Relaxed surfaces of CeCoB4 (P4/mmm)

Miller indices refer to the conventional cell with roughly a = 4.2 Å, c = 3.5 Å. A slab's termination, or an adsorbate's site, needn't be the most stable one. Unless it was free, the lattice is the bulk crystal's, which may come from another functional.

A (111) slab (20 B, 5 Ce and 5 Co atoms, net moment 0.7 μB), relaxed in r2SCAN:
30
Lattice="5.4379 0 0 2.1597 4.9907 0 0 0 25.4987" pbc="T T F"
B 1.475 0.013 7.961
B 0.598 1.349 7.961
Ce 3.352 2.202 8.2
Co 7.115 4.673 8.347
B 6.005 2.884 8.652
B 5.032 4.366 8.652
B 3.797 0 10.044
B 1.507 3.485 10.044
Co 4.904 3.221 10.474
Ce 1.136 0.746 10.573
B 3.832 1.456 10.947
B 2.859 2.939 10.947
B 4.813 2.1 12.282
B 3.839 3.583 12.282
Co 2.758 1.811 12.749
Ce 6.556 4.307 12.749
B 1.677 0.04 13.217
B 0.702 1.523 13.217
B 2.657 0.684 14.552
B 1.683 2.166 14.552
Ce 4.379 2.877 14.926
Co 0.611 0.402 15.024
B 4.008 0.138 15.455
B 1.719 3.623 15.455
B 4.948 0.739 16.846
B 2.643 4.247 16.846
Co 5.998 3.94 17.151
Ce 2.164 1.421 17.298
B 4.918 2.274 17.538
B 4.04 3.61 17.538

A (101) slab (32 B, 8 Ce and 8 Co atoms, net moment 0.6 μB), relaxed in r2SCAN:
48
Lattice="5.4379 0 0 0 8.4443 0 0 0 26.2233" pbc="T T F"
Ce 5.392 0 7.824
B 2.702 0.825 7.951
B 2.702 7.619 7.951
B 1.798 1.928 8.693
B 1.798 6.516 8.693
Co 3.767 2.016 9.185
Co 3.767 6.428 9.185
B 0.398 2.112 9.61
B 0.398 6.332 9.61
Ce 2.064 4.222 10.306
B 4.861 3.356 10.448
B 4.861 5.088 10.448
B 4.911 0.864 10.489
B 4.911 7.58 10.489
Ce 2.141 0 10.583
B 3.919 2.127 11.278
B 3.919 6.318 11.278
Co 0.537 2.12 11.774
Co 0.537 6.324 11.774
B 2.575 2.107 12.342
B 2.575 6.338 12.342
Ce 4.345 0 13.125
B 1.598 0.849 13.138
B 1.603 3.373 13.086
Ce 4.294 4.222 13.098
B 1.603 5.071 13.086
B 1.598 7.595 13.138
B 0.626 2.116 13.881
B 0.626 6.329 13.881
Co 2.664 2.102 14.449
Co 2.664 6.343 14.449
B 4.72 2.095 14.946
B 4.72 6.349 14.946
Ce 1.06 4.222 15.64
B 3.728 3.358 15.734
B 3.728 5.086 15.734
B 3.778 0.866 15.775
B 3.778 7.579 15.775
Ce 1.137 0 15.917
B 2.802 2.11 16.613
B 2.802 6.334 16.613
Co 4.871 2.206 17.038
Co 4.871 6.238 17.038
B 1.403 2.294 17.531
B 1.403 6.15 17.531
B 0.499 3.397 18.272
B 0.499 5.047 18.272
Ce 3.247 4.222 18.4
